Relaxed structures: Fm-3m Al(100) on C2/m Y2Si2O7(110)

10 cells of Al(100) on 3 of Y2Si2O7(110), with [001] along [1-1-2]; the film is strained by +2.4% and −2.1% in the plane and +0.1% along its normal. The learned potential PET-MAD placed the film on the substrate, for up to three pairs of terminations. DFT then relaxed up to 6 Å on each side of the interface, with the rest of the substrate held and the rest of the film rigid, and the same atoms of each slab alone.

The interface (Al60O84Si24Y24), relaxed in r2SCAN+rVV10:
192
Lattice="-5.4169 5.6056 0 -8.7362 -5.6056 0 0 0 46.08" pbc="T T F"
O -9.128 -2.878 6.695
O -9.827 2.728 6.695
O -5.109 2.728 6.695
O -11.315 0.401 6.956
O -6.598 0.401 6.956
O -1.88 0.401 6.956
Y -12.317 -1.481 7.307
Y -7.6 -1.481 7.307
Y -2.882 -1.481 7.307
Si -9.954 -3.903 7.639
Si -10.653 1.703 7.639
Si -5.935 1.703 7.639
O -11.086 -2.922 8.367
O -6.369 -2.922 8.367
O -7.068 2.684 8.367
O -9.001 -4.424 8.897
O -9.7 1.182 8.897
O -4.983 1.182 8.897
O -13.012 -1.078 9.309
O -8.294 -1.078 9.309
O -3.577 -1.078 9.309
Si -13.89 0.114 10.016
Si -9.172 0.114 10.016
Si -4.455 0.114 10.016
Y -11.562 -2.514 10.51
Y -6.844 -2.514 10.51
Y -7.544 3.091 10.51
O -10.412 -0.574 10.808
O -5.694 -0.574 10.808
O -0.977 -0.574 10.808
O -7.557 -4.586 11.016
O -8.256 1.02 11.016
O -3.538 1.02 11.016
O -10.114 -3.242 12.16
O -5.396 -3.242 12.16
O -7.99 -1.589 12.19
O -3.272 -1.589 12.19
O -6.095 2.363 12.16
O -3.971 4.017 12.19
Y -11.533 0.287 12.588
Y -6.815 0.287 12.588
Y -2.098 0.287 12.588
Si -9.19 -2.243 13.061
Si -4.472 -2.243 13.061
Si -5.171 3.362 13.061
O -10.114 -1.099 13.769
O -5.396 -1.099 13.769
O -6.095 4.506 13.769
O -8.475 -3.125 14.236
O -9.174 2.48 14.236
O -4.457 2.48 14.236
O -12.253 0.454 14.702
O -7.535 0.454 14.702
O -2.818 0.454 14.702
Si -7.76 -4.007 15.41
Si -8.46 1.598 15.41
Si -3.742 1.598 15.41
Y -10.834 -0.932 15.883
Y -6.116 -0.932 15.883
Y -6.815 4.674 15.883
O -8.96 -4.662 16.282
O -6.836 -3.008 16.311
O -9.659 0.944 16.282
O -4.942 0.944 16.282
O -7.535 2.597 16.311
O -2.818 2.597 16.311
O -9.415 -1.68 17.543
O -4.697 -1.68 17.543
O -5.396 3.926 17.543
O -12.008 -0.026 17.573
O -7.291 -0.026 17.573
O -2.573 -0.026 17.573
Y -10.135 -3.756 17.972
Y -10.834 1.849 17.972
Y -6.116 1.849 17.972
Si -13.208 -0.68 18.444
Si -8.49 -0.68 18.444
Si -3.773 -0.68 18.444
O -8.715 -5.142 19.153
O -9.415 0.463 19.153
O -4.697 0.463 19.153
O -12.493 -1.563 19.619
O -7.776 -1.563 19.619
O -3.058 -1.563 19.619
O -6.137 -3.588 20.085
O -6.836 2.017 20.085
O -2.119 2.017 20.085
Si -11.779 -2.445 20.794
Si -7.061 -2.445 20.794
Si -7.76 3.161 20.794
Y -10.135 0.631 21.267
Y -5.417 0.631 21.267
Y -0.699 0.631 21.267
O -8.261 -3.099 21.665
O -10.855 -1.446 21.695
O -6.137 -1.446 21.695
O -8.96 2.506 21.665
O -4.242 2.506 21.665
O -6.836 4.16 21.695
O -8.714 -0.121 22.732
O -13.353 -0.098 22.836
O -4.015 -0.074 22.874
O -11.268 1.551 23.033
O -6.523 1.457 23.057
O -1.825 1.481 23.093
Y -5.361 3.442 23.301
Y -9.376 -2.174 23.401
Y -4.667 -2.188 23.352
Si -7.762 0.694 23.767
Si -12.484 0.847 23.849
Si -3.122 0.871 23.869
O -8.005 -3.637 24.584
O -7.289 -0.656 24.64
O -8.613 1.823 24.583
O -3.957 2.086 24.57
O -2.665 -0.256 24.999
O -11.813 -0.09 25.012
O -5.706 4.25 25.312
O -5.138 -1.917 25.531
O -9.997 -1.837 25.608
Si -6.317 -0.868 25.974
Si -1.549 -0.702 26.093
Si -11.053 -0.78 26.28
O -5.878 0.603 26.349
Y -9.167 2.317 26.649
Y -4.986 2.474 26.581
Y -8.655 -3.253 26.679
O -1.229 0.576 27.045
O -7.394 3.619 27.018
O -7.182 -1.632 27.128
O -10.283 0.405 27.128
O -12.134 -1.57 27.214
Al -7.072 -1.748 29.008
Al -1.492 0.787 28.985
Al -3.954 3.897 29.047
Al -10.04 0.63 29.058
Al -6.825 3.619 29.125
Al -7.257 0.994 29.331
Al -4.272 0.975 29.306
Al -7.426 -4.491 29.39
Al -9.825 -2.146 29.425
Al -4.362 -1.995 29.405
Al -2.845 -0.508 31.147
Al -11.38 -0.523 31.165
Al -8.546 -0.498 31.223
Al -5.739 -0.475 31.199
Al -2.778 2.282 31.203
Al -5.479 5.09 31.155
Al -5.841 -3.308 31.25
Al -8.452 2.29 31.326
Al -5.586 2.332 31.267
Al -8.653 -3.318 31.432
Al -7.187 -1.905 33.245
Al -9.901 0.902 33.24
Al -4.236 0.88 33.249
Al -1.422 0.883 33.234
Al -6.965 3.694 33.245
Al -4.124 3.692 33.228
Al -10.059 -1.898 33.281
Al -4.372 -1.877 33.269
Al -12.711 0.851 33.286
Al -7.056 0.907 33.274
Al -8.672 -3.31 35.271
Al -5.841 -3.31 35.271
Al -11.381 -0.507 35.271
Al -8.55 -0.507 35.271
Al -5.719 -0.507 35.271
Al -2.889 -0.507 35.271
Al -8.428 2.296 35.271
Al -5.597 2.296 35.271
Al -2.767 2.296 35.271
Al -5.475 5.098 35.271
Al -10.028 -1.911 37.282
Al -7.197 -1.911 37.282
Al -4.367 -1.911 37.282
Al -12.736 0.892 37.282
Al -9.906 0.892 37.282
Al -7.075 0.892 37.282
Al -4.244 0.892 37.282
Al -1.414 0.892 37.282
Al -6.953 3.695 37.282
Al -4.122 3.695 37.282
Al -8.672 -3.312 39.313
Al -5.842 -3.312 39.313
Al -11.381 -0.51 39.313
Al -8.55 -0.51 39.313
Al -5.72 -0.51 39.313
Al -2.889 -0.51 39.313
Al -8.428 2.293 39.313
Al -5.597 2.293 39.313
Al -2.767 2.293 39.313
Al -5.475 5.096 39.313

The strained slab of Fm-3m Al(100) alone (Al60), relaxed in r2SCAN+rVV10:
60
Lattice="-5.4169 5.6056 0 -8.7362 -5.6056 0 0 0 24" pbc="T T F"
Al -10.031 -1.917 6.967
Al -7.2 -1.917 6.967
Al -4.37 -1.917 6.967
Al -12.739 0.886 6.967
Al -9.909 0.886 6.967
Al -7.078 0.886 6.967
Al -4.247 0.886 6.967
Al -1.417 0.886 6.967
Al -6.956 3.688 6.967
Al -4.125 3.688 6.967
Al -8.677 -3.318 8.963
Al -5.846 -3.318 8.963
Al -11.385 -0.515 8.963
Al -8.554 -0.515 8.963
Al -5.724 -0.515 8.963
Al -2.893 -0.515 8.963
Al -8.432 2.287 8.963
Al -5.602 2.287 8.963
Al -2.771 2.287 8.963
Al -5.479 5.09 8.963
Al -10.031 -1.916 10.979
Al -7.2 -1.916 10.979
Al -4.369 -1.916 10.979
Al -12.739 0.886 10.979
Al -9.908 0.886 10.979
Al -7.078 0.886 10.979
Al -4.247 0.886 10.979
Al -1.417 0.886 10.979
Al -6.956 3.689 10.979
Al -4.125 3.689 10.979
Al -8.676 -3.317 13.01
Al -5.846 -3.317 13.01
Al -11.385 -0.514 13.01
Al -8.554 -0.514 13.01
Al -5.724 -0.514 13.01
Al -2.893 -0.514 13.01
Al -8.432 2.288 13.01
Al -5.601 2.288 13.01
Al -2.771 2.288 13.01
Al -5.479 5.091 13.01
Al -10.032 -1.918 15.021
Al -7.201 -1.918 15.021
Al -4.371 -1.918 15.021
Al -12.74 0.885 15.021
Al -9.91 0.885 15.021
Al -7.079 0.885 15.021
Al -4.248 0.885 15.021
Al -1.418 0.885 15.021
Al -6.957 3.688 15.021
Al -4.126 3.688 15.021
Al -8.676 -3.32 17.052
Al -5.846 -3.32 17.052
Al -11.385 -0.517 17.052
Al -8.554 -0.517 17.052
Al -5.724 -0.517 17.052
Al -2.893 -0.517 17.052
Al -8.432 2.286 17.052
Al -5.602 2.286 17.052
Al -2.771 2.286 17.052
Al -5.479 5.089 17.052
